Relaxed structures from a DFT study of Sn on Si's site in NiSi (Pnma)

They can include metastable forms and reference structures, such as a clean host or a free molecule. Learned potentials proposed many of the starting structures, and made any amorphous part.

A periodic cell (Ni48Si47Sn), relaxed in PBEsol:
96
Lattice="0 0 -11.022 0 -10.0772 -5.511 -10.1986 0 -5.511" pbc="T T T"
Ni -10.138 -9.234 -21.002
Si -9.288 -9.236 -18.807
Si -9.296 -5.885 -18.812
Ni -7.708 -7.549 -18.262
Ni -5.149 -7.57 -17.564
Si -6.782 -9.2 -16.989
Si -6.737 -5.882 -17.022
Si -8.569 -7.558 -16.057
Si -3.461 -7.555 -16.051
Si -8.56 -4.202 -16.057
Si -8.56 -0.837 -16.057
Ni -10.151 -9.231 -15.51
Ni -5.061 -9.209 -15.483
Ni -10.138 -5.883 -15.493
Ni -5.052 -5.881 -15.515
Ni -10.149 -2.519 -15.501
Ni -7.609 -9.23 -14.804
Ni -2.498 -9.224 -14.796
Ni -7.613 -5.892 -14.816
Ni -2.498 -5.87 -14.825
Ni -7.608 -2.519 -14.818
Si -0.912 -7.552 -14.256
Si -6.061 -4.234 -14.286
Si -6.061 -0.805 -14.286
Si -6.017 -7.548 -14.249
Si -9.297 -9.232 -13.301
Si -4.195 -9.225 -13.297
Si -9.288 -5.881 -13.297
Si -4.187 -5.885 -13.319
Si -9.289 -2.519 -13.302
Sn -4.16 -2.519 -13.219
Ni -7.708 -7.568 -12.751
Ni -2.597 -7.553 -12.744
Ni -2.513 -4.31 -12.72
Ni -7.713 -4.203 -12.74
Ni -7.713 -0.836 -12.739
Ni -2.514 -0.729 -12.718
Ni -0.05 -7.565 -12.055
Ni -5.149 -7.546 -12.053
Ni -0.035 -4.202 -12.057
Ni -5.221 -4.339 -11.988
Ni -5.22 -0.7 -11.987
Si -6.737 -9.234 -11.511
Si -1.641 -9.242 -11.511
Si -6.784 -5.916 -11.479
Si -1.615 -5.919 -11.462
Si -6.746 -2.52 -11.499
Si -1.623 -2.519 -11.518
Si -8.569 -7.56 -10.546
Si -3.461 -7.562 -10.54
Si -8.565 -4.203 -10.537
Si -3.469 -4.228 -10.541
Si -8.565 -0.836 -10.536
Si -3.469 -0.81 -10.539
Ni -5.052 -9.235 -10.003
Ni -10.151 -5.886 -9.999
Ni -5.062 -5.907 -9.974
Ni -10.135 -2.52 -10.001
Ni -5.056 -2.52 -10.002
Ni -7.614 -9.225 -9.305
Ni -2.499 -9.247 -9.313
Ni -7.609 -5.887 -9.294
Ni -2.499 -5.891 -9.286
Ni -7.601 -2.52 -9.299
Ni -2.512 -2.52 -9.322
Si -6.015 -4.205 -8.76
Si -0.913 -4.198 -8.758
Si -6.015 -0.834 -8.759
Si -0.914 -0.841 -8.757
Si -6.017 -7.568 -8.739
Si -0.913 -7.563 -8.745
Si -4.187 -9.231 -7.807
Si -4.195 -5.892 -7.788
Si -9.283 -2.519 -7.787
Si -4.19 -2.52 -7.797
Ni -2.601 -4.208 -7.259
Ni -2.602 -0.832 -7.258
Ni -2.597 -7.564 -7.233
Ni -7.704 -4.209 -7.244
Ni -7.704 -0.83 -7.244
Ni -5.155 -4.204 -6.561
Ni -0.044 -4.203 -6.552
Ni -5.155 -0.836 -6.56
Ni -0.044 -0.837 -6.551
Ni -0.05 -7.551 -6.545
Si -1.615 -9.197 -5.95
Si -1.64 -5.875 -6.001
Si -6.76 -2.52 -6.022
Si -1.615 -2.52 -6.048
Si -3.464 -4.191 -5.061
Si -3.464 -0.85 -5.059
Ni -5.091 -2.52 -4.545
Ni -2.411 -2.521 -3.891
Si -0.886 -4.208 -3.251
Si -0.887 -0.833 -3.251
Ni -0.035 -0.837 -1.035
